Relaxed structures: Fm-3m HfO2(110) on P4/nmm BiOF(001)

3 cells of HfO2(110) on 4 of BiOF(001), with [001] along [110]; the film is strained by +4.7% and −1.3% in the plane and −0.2% along its normal. The learned potential PET-MAD placed the film on the substrate, for up to three pairs of terminations. DFT then relaxed up to 6 Å on each side of the interface, with the rest of the substrate held and the rest of the film rigid, and the same atoms of each slab alone.

The interface (24 Bi, 24 F, 33 Hf and 90 O atoms), relaxed in r2SCAN+rVV10:
171
Lattice="3.7289 3.7289 0 -7.4578 7.4578 0 0 0 50.4" pbc="T T F"
F -1.728 3.902 6.703
F 2.001 3.902 6.703
F -5.457 7.631 6.703
F -1.728 7.631 6.703
Bi -0.102 1.746 7.527
Bi -3.831 5.475 7.527
Bi -0.102 5.475 7.527
Bi -3.831 9.204 7.527
O 1.844 1.847 8.835
O -0.016 3.707 8.834
O -1.885 5.576 8.835
O 1.844 5.576 8.835
O -3.744 7.436 8.834
O -0.016 7.436 8.834
O -1.885 9.305 8.835
O -3.744 11.164 8.834
Bi -1.91 3.669 10.123
Bi 1.819 3.669 10.123
Bi -5.639 7.398 10.123
Bi -1.91 7.398 10.123
F 0.049 1.938 10.996
F -3.68 5.666 10.996
F 0.049 5.666 10.996
F -3.68 9.395 10.996
F -1.864 3.729 12.876
F 1.864 3.729 12.876
F -5.593 7.458 12.876
F -1.864 7.458 12.876
Bi 0 1.864 13.726
Bi -3.729 5.593 13.726
Bi 0 5.593 13.726
Bi -3.729 9.322 13.726
O 0 0 15.024
O -1.864 1.864 15.024
O 1.864 1.864 15.024
O -3.729 3.729 15.024
O 0 3.729 15.024
O -5.593 5.593 15.024
O -1.864 5.593 15.024
O -3.729 7.458 15.024
Bi -1.864 3.729 16.321
Bi 1.864 3.729 16.321
Bi -5.593 7.458 16.321
Bi -1.864 7.458 16.321
F 0 1.864 17.171
F -3.729 5.593 17.171
F 0 5.593 17.171
F -3.729 9.322 17.171
F 1.822 3.847 19.046
F -5.421 7.241 19.047
F -1.933 3.767 19.072
F -1.736 7.637 19.115
Bi -0.079 1.941 19.94
Bi -3.814 5.584 19.941
Bi 0.019 5.615 19.923
Bi -3.715 9.341 19.888
O -7.438 7.463 21.123
O -5.568 9.319 21.106
O -1.895 1.924 21.204
O -0.041 3.782 21.186
O -3.73 7.504 21.249
O -1.822 5.631 21.276
O -0.019 7.464 21.314
O -1.897 9.337 21.279
Bi 1.81 3.736 22.46
Bi -1.955 7.444 22.476
Bi -5.709 7.574 22.517
Bi -1.966 3.844 22.62
F 0.178 1.815 23.005
F -3.491 5.571 23.228
F 0.395 5.335 23.55
F -3.981 9.749 23.531
O -0.916 0.953 25.354
O 1.073 2.945 25.41
O -3.393 3.513 25.381
O -5.806 5.922 25.39
O -1.44 5.466 25.466
O -3.849 7.88 25.459
Hf 0.752 5.137 25.699
Hf -4.178 10.074 25.689
Hf -1.696 7.625 25.829
Hf 0.101 1.966 26.929
Hf -2.377 4.463 26.989
Hf -4.856 6.945 26.982
O -6.901 7.384 27.148
O -1.941 2.42 27.157
O -0.138 4.225 27.288
O -4.433 4.884 27.287
O -5.093 9.185 27.281
O -2.629 6.693 27.35
O 0.406 2.268 29.062
O -2.07 4.747 29.09
O -4.577 7.253 29.088
O 2.25 4.114 29.208
O -0.235 6.592 29.223
O -2.73 9.088 29.221
Hf 0.279 4.62 29.288
Hf -2.201 7.122 29.314
Hf -4.703 9.6 29.285
Hf -0.306 1.56 30.95
O -0.613 3.737 30.949
Hf -2.792 4.045 30.95
O 1.245 5.596 30.949
O -3.099 6.223 30.949
Hf -5.278 6.532 30.95
O -1.241 8.082 30.949
O -5.585 8.709 30.949
O -3.727 10.568 30.949
O 0.624 2.489 32.727
O 2.494 4.359 32.727
Hf 0.315 4.667 32.728
O -1.862 4.975 32.727
O 0.008 6.845 32.727
Hf -2.171 7.153 32.728
O -4.348 7.461 32.727
O -2.478 9.331 32.727
Hf -4.657 9.639 32.728
Hf -0.306 1.56 34.506
O -0.613 3.737 34.505
Hf -2.792 4.045 34.506
O 1.245 5.596 34.505
O -3.099 6.223 34.505
Hf -5.278 6.532 34.506
O -1.241 8.082 34.505
O -5.585 8.709 34.505
O -3.727 10.568 34.505
O 0.624 2.489 36.283
O 2.494 4.359 36.283
Hf 0.315 4.667 36.284
O -1.862 4.975 36.283
O 0.008 6.845 36.283
Hf -2.171 7.153 36.284
O -4.348 7.461 36.283
O -2.478 9.331 36.283
Hf -4.657 9.639 36.284
Hf -0.306 1.56 38.062
O -0.613 3.737 38.061
Hf -2.792 4.045 38.062
O 1.245 5.596 38.061
O -3.099 6.223 38.061
Hf -5.278 6.532 38.062
O -1.241 8.082 38.061
O -5.585 8.709 38.061
O -3.727 10.568 38.061
Hf 0.345 4.697 39.697
Hf -2.141 7.183 39.697
Hf -4.627 9.669 39.697
O 0.855 2.719 39.783
O -1.631 5.205 39.783
O -4.117 7.691 39.783
O 2.695 4.556 39.945
O 0.209 7.042 39.945
O -2.277 9.528 39.945
O 0.71 5.057 41.705
O -1.776 7.543 41.705
O -4.262 10.029 41.705
O -1.21 3.138 41.84
O -3.696 5.624 41.84
O -6.182 8.11 41.84
Hf -0.766 1.096 42.078
Hf -3.252 3.582 42.078
Hf -5.738 6.068 42.078
Hf -0.189 4.16 43.271
Hf -2.675 6.645 43.271
Hf -5.16 9.131 43.271
O 1.985 3.847 43.578
O -0.501 6.333 43.578
O -2.987 8.819 43.578
O 0.246 2.107 43.659
O -2.24 4.593 43.659
O -4.726 7.079 43.659

The strained slab of Fm-3m HfO2(110) alone (33 Hf and 66 O atoms), relaxed in r2SCAN+rVV10:
99
Lattice="3.7289 3.7289 0 -7.4578 7.4578 0 0 0 32" pbc="T T F"
O 0.238 2.114 6.863
O 1.98 3.856 6.941
O -2.248 4.6 6.863
O -0.505 6.342 6.941
O -4.734 7.086 6.863
O -2.991 8.828 6.941
Hf -0.191 4.171 7.247
Hf -2.677 6.657 7.247
Hf -5.163 9.143 7.247
Hf -0.762 1.114 8.434
Hf -3.248 3.6 8.434
Hf -5.734 6.086 8.434
O -1.197 3.165 8.688
O -3.683 5.651 8.688
O -6.168 8.137 8.688
O 0.725 5.088 8.798
O -1.761 7.573 8.798
O -4.246 10.059 8.798
O 2.693 4.569 10.569
O 0.207 7.055 10.569
O -2.279 9.54 10.569
O 0.853 2.73 10.721
O -1.633 5.216 10.721
O -4.119 7.702 10.721
Hf 0.342 4.705 10.797
Hf -2.144 7.191 10.797
Hf -4.63 9.677 10.797
Hf -0.314 1.563 12.443
O -0.621 3.741 12.443
Hf -2.8 4.049 12.443
O 1.237 5.6 12.443
O -3.107 6.227 12.443
Hf -5.286 6.535 12.443
O -1.249 8.086 12.443
O -5.593 8.713 12.443
O -3.735 10.572 12.443
O 0.616 2.493 14.221
O 2.486 4.363 14.221
Hf 0.307 4.671 14.221
O -1.87 4.979 14.221
O 0 6.849 14.221
Hf -2.179 7.157 14.221
O -4.356 7.465 14.221
O -2.486 9.335 14.221
Hf -4.665 9.643 14.221
Hf -0.314 1.563 15.999
O -0.621 3.741 15.999
Hf -2.8 4.049 15.999
O 1.237 5.6 15.999
O -3.107 6.227 15.999
Hf -5.286 6.535 15.999
O -1.249 8.086 15.999
O -5.593 8.713 15.999
O -3.735 10.572 15.999
O 0.616 2.493 17.777
O 2.486 4.363 17.777
Hf 0.307 4.671 17.777
O -1.87 4.979 17.777
O 0 6.849 17.777
Hf -2.179 7.157 17.777
O -4.356 7.465 17.777
O -2.486 9.335 17.777
Hf -4.665 9.643 17.777
Hf -0.314 1.563 19.555
O -0.621 3.741 19.555
Hf -2.8 4.049 19.555
O 1.237 5.6 19.555
O -3.107 6.227 19.555
Hf -5.286 6.535 19.555
O -1.249 8.086 19.555
O -5.593 8.713 19.555
O -3.735 10.572 19.555
Hf 0.337 4.701 21.191
Hf -2.149 7.187 21.191
Hf -4.635 9.673 21.191
O 0.847 2.723 21.276
O -1.639 5.209 21.276
O -4.125 7.695 21.276
O 2.687 4.56 21.439
O 0.201 7.046 21.439
O -2.285 9.532 21.439
O 0.702 5.061 23.198
O -1.784 7.547 23.198
O -4.27 10.033 23.198
O -1.218 3.142 23.334
O -3.704 5.628 23.334
O -6.19 8.114 23.334
Hf -0.774 1.1 23.571
Hf -3.26 3.586 23.571
Hf -5.746 6.072 23.571
Hf -0.196 4.163 24.764
Hf -2.682 6.649 24.764
Hf -5.168 9.135 24.764
O 1.977 3.851 25.071
O -0.509 6.337 25.071
O -2.995 8.823 25.071
O 0.238 2.111 25.152
O -2.248 4.597 25.152
O -4.734 7.083 25.152
